Relaxed surfaces of BaSeS2 (P-421m)

Miller indices refer to the conventional cell with roughly a = 7.0 Å, c = 4.2 Å. A slab's termination, or an adsorbate's site, needn't be the most stable one. Unless it was free, the lattice is the bulk crystal's, which may come from another functional.

A (111) slab (16 Ba, 32 S and 16 Se atoms), relaxed in r2SCAN+rVV10 with the first 26 atoms held:
64
Lattice="8.15 0 0 4.0488 15.7756 0 0 0 28.4447" pbc="T T F"
Ba 7.099 0.813 12.285
S 4.122 2.302 12.336
Ba 1.998 4.757 12.285
S 7.958 7.263 12.336
Ba 5.048 8.701 12.285
S 10.221 10.19 12.336
Ba 8.098 12.645 12.285
S 5.908 15.151 12.336
Se 2.364 1.323 13.302
Se 8.463 9.211 13.302
S 7.238 3.856 13.407
S 5.187 11.744 13.407
S 2.924 7.192 14.222
S 9.023 15.08 14.222
Se 4.682 5.833 14.43
Se 10.782 13.72 14.43
Ba 5.048 2.399 15.446
Ba 8.098 6.343 15.446
Ba 2.997 10.287 15.446
Ba 6.047 14.23 15.446
S 7.958 0.961 15.498
S 2.071 3.888 15.498
S 5.908 8.849 15.498
S 8.171 11.776 15.498
Se 8.463 2.909 16.463
Se 6.413 10.797 16.463
S 4.895 11.997 8.015
Se 0.917 2.414 8.135
Se 6.627 10.642 8.096
S 6.192 0.748 9.144
S 1.799 5.665 9.137
Ba 3.903 2.96 9.24
S 4.1 8.536 9.151
Ba 10.27 11.027 9.231
S 8.041 13.58 9.162
Ba 5.208 15.054 9.183
Ba 7.168 7.175 9.285
Se 2.369 7.564 10.168
S 7.266 10.154 10.195
Se 8.559 15.489 10.178
S 1.162 2.234 10.351
S 5.032 5.534 10.914
S 11.132 13.489 11.012
Se 6.798 4.176 11.241
Se 4.735 12.123 11.25
S 5.218 5.411 16.551
S 11.303 13.325 16.564
S 2.993 0.81 17.545
S 9.149 8.7 17.481
Se 2.789 7.331 17.607
Se 8.821 15.195 17.64
Ba 7.927 0.223 18.533
Ba 2.848 4.076 18.538
S 5.855 2.604 18.649
S 8.147 5.471 18.632
Ba 6.02 8.033 18.617
Ba 8.914 11.894 18.6
S 3.806 10.495 18.718
S 5.994 13.406 18.751
S 3.346 6.886 19.698
S 9.424 14.744 19.721
Se 7.327 3.786 19.811
Se 5.096 11.788 19.951
S 6.781 10.502 20.507

A (101) slab (6 Ba, 12 S and 6 Se atoms), relaxed in r2SCAN+rVV10:
24
Lattice="7.0505 0 0 0 8.15 0 0 0 25.8395" pbc="T T F"
S 1.265 7.49 7.9
Ba 0.03 2.08 8.704
Se 3.571 2.446 9.089
S 5.807 5.113 9.16
S 2.21 4.138 9.49
Se 0.046 6.875 9.647
Ba 3.475 7.016 10.163
S 4.797 1.844 10.848
S 1.307 1.229 11.483
Ba 7.022 4.168 12.035
Se 3.502 4.433 12.639
S 5.745 7.09 12.8
S 2.219 6.213 13.039
Se 7.027 0.72 13.2
Ba 3.496 0.984 13.804
S 4.833 3.924 14.357
S 1.272 3.309 14.992
Ba 7 6.286 15.676
Se 3.571 6.427 16.193
S 5.735 1.014 16.35
S 2.281 0.039 16.68
Se 0.045 2.707 16.751
Ba 3.555 3.073 17.135
S 4.791 5.812 17.939

A (111) slab (8 Ba, 16 S and 8 Se atoms), relaxed in r2SCAN+rVV10 with the first 12 atoms held:
32
Lattice="8.15 0 0 2.0506 7.8878 0 0 0 27.6296" pbc="T T F"
S 1.072 1.642 12.336
Ba 4.049 3.131 12.285
S 6.959 4.569 12.336
Ba 9.149 7.075 12.285
Se 7.464 2.621 13.302
S 4.188 0.088 13.407
S 1.925 4.64 14.222
Se 3.683 5.999 14.43
Ba 1.998 1.545 15.446
Ba 7.099 5.489 15.446
S 7.172 0.056 15.498
S 4.908 2.983 15.498
S 5.91 7.721 8.013
Se 5.607 1.185 8.098
Ba 1.09 0.846 9.227
S 3.127 3.263 9.171
Ba 6.193 4.786 9.227
S 9.045 6.149 9.171
S 6.247 1.679 10.187
Se 1.414 4.245 10.195
S 4.009 6.251 11.026
Se 5.771 7.614 11.252
Se 5.403 1.027 16.481
S 4.201 6.4 16.559
S 8.018 3.049 17.497
Se 1.644 4.422 17.65
Ba 4.941 3.964 18.511
Ba 2.03 7.728 18.511
S 2.855 1.398 18.582
S 7.172 6.355 18.582
S 2.224 4.87 19.729
Se 5.599 7.481 19.671

A (001) slab (6 Ba, 12 S and 6 Se atoms), relaxed in r2SCAN+rVV10:
24
Lattice="7.0505 0 0 0 7.0505 0 0 0 27.9321" pbc="T T F"
S 2.231 1.295 8.018
S 4.82 5.756 8.018
Se 3.525 0 9.285
Ba 0 0 9.789
Ba 3.525 3.525 9.789
Se 0 3.525 10.579
S 5.726 2.201 11.769
S 1.324 4.849 11.769
S 2.209 1.316 12.04
S 4.841 5.735 12.04
Se 3.525 0 13.272
Ba 0 0 13.966
Ba 3.525 3.525 13.966
Se 0 3.525 14.66
S 5.735 2.209 15.892
S 1.316 4.841 15.892
S 2.201 1.324 16.163
S 4.849 5.726 16.163
Se 3.525 0 17.353
Ba 0 0 18.143
Ba 3.525 3.525 18.143
Se 0 3.525 18.647
S 5.756 2.231 19.914
S 1.295 4.82 19.914

A (100) slab (4 Ba, 8 S and 4 Se atoms), relaxed in r2SCAN+rVV10:
16
Lattice="4.0881 0 0 0 7.0505 0 0 0 28.9921" pbc="T T F"
S 2.043 5.541 7.885
Se 3.306 6.949 9.022
Ba 4.049 3.637 9.415
S 2.072 1.262 10.372
S 1.951 4.887 11.483
Ba 4.057 0.097 12.648
Se 0.708 3.578 12.807
S 1.968 2.249 14.06
S 2.12 5.774 14.932
Se 3.38 0.053 16.185
Ba 0.031 3.622 16.344
S 2.137 1.361 17.509
S 2.016 4.787 18.62
Ba 0.039 0.112 19.577
Se 0.782 3.424 19.97
S 2.045 2.016 21.107

A (102) slab (12 Ba, 24 S and 12 Se atoms), relaxed in r2SCAN+rVV10:
48
Lattice="7.0505 0 0 0 14.6817 0 0 0 29.1624" pbc="T T F"
S 1.269 13.227 8.028
S 5.718 10.733 8.712
Ba 0.051 1.07 9.385
Se 7.037 12.289 9.592
Se 3.603 1.363 9.87
S 1.311 6.492 9.896
Ba 3.511 12.462 10.119
S 5.849 3.898 10.581
S 2.211 2.879 10.653
Ba 7.022 9.068 11.054
S 4.822 0.376 11.452
Se 0.068 5.53 11.453
Se 3.489 9.25 11.787
S 1.302 14.306 11.933
Ba 3.491 5.503 11.973
S 2.197 10.87 12.588
S 5.714 11.778 12.606
Ba 7.03 2.339 13.163
S 4.822 8.296 13.278
Se 7.017 13.374 13.457
Se 3.532 2.439 13.823
S 1.318 7.525 13.769
Ba 3.517 13.587 14.134
S 2.23 4.07 14.61
S 5.755 5.007 14.553
Ba 7.042 10.172 15.029
Se 0.007 6.638 15.339
S 4.844 1.552 15.393
Se 3.491 10.385 15.706
S 1.297 0.781 15.884
Ba 3.505 6.738 15.999
S 2.189 11.981 16.556
S 5.722 12.889 16.574
Ba 7.016 3.574 17.189
S 4.828 9.453 17.23
Se 7.014 14.509 17.376
Se 3.593 3.547 17.709
S 1.297 8.701 17.71
Ba 3.496 0.009 18.108
S 5.736 6.199 18.509
S 2.323 5.18 18.582
Ba 7.036 11.297 19.043
S 4.836 2.585 19.267
Se 0.078 7.714 19.293
Se 3.512 11.47 19.57
Ba 3.576 8.007 19.778
S 2.192 13.026 20.45
S 4.794 10.533 21.134

A (211) slab (10 Ba, 20 S and 10 Se atoms), relaxed in r2SCAN+rVV10 with the first 13 atoms held:
40
Lattice="8.15 0 0 4.0488 9.987 0 0 0 27.4582" pbc="T T F"
Se 4.415 2.074 11.623
Ba 10.148 7.514 12.068
S 4.122 5.202 12.893
S 7.025 0.45 13.135
Ba 7.099 3.773 13.316
S 7.238 7.015 13.417
S 1.859 2.425 13.82
Se 4.682 9.213 13.762
Se 2.364 4.579 14.119
Ba 4.049 0.032 14.565
S 10.221 7.707 15.39
S 4.975 2.955 15.631
Ba 5.048 6.278 15.813
S 4.41 9.629 7.198
S 1.684 1.093 7.784
S 6.869 5.541 8.2
Ba 7.378 8.571 8.442
Se 8.56 4.223 8.743
S 10.253 7.438 8.818
Se 10.841 9.564 8.773
Ba 4.118 4.976 9.647
S 6.148 2.694 10.386
S 5.032 7.921 10.597
Ba 0.973 1.256 10.885
S 9.279 4.524 10.857
Se 6.765 6.671 11.258
S 7.974 9.903 11.294
S 5.193 9.526 15.912
Se 6.817 1.875 16.303
S 7.951 4.979 16.256
Se 8.403 7.152 16.529
Ba 2.205 2.815 17.133
S 4.103 0.247 17.833
Ba 10.995 8.966 18.159
S 2.761 5.707 18.413
S 7.403 2.179 18.464
Se 4.485 4.332 18.932
S 5.743 7.617 18.855
Ba 7.622 5.308 19.271
Se 7.286 9.081 19.511
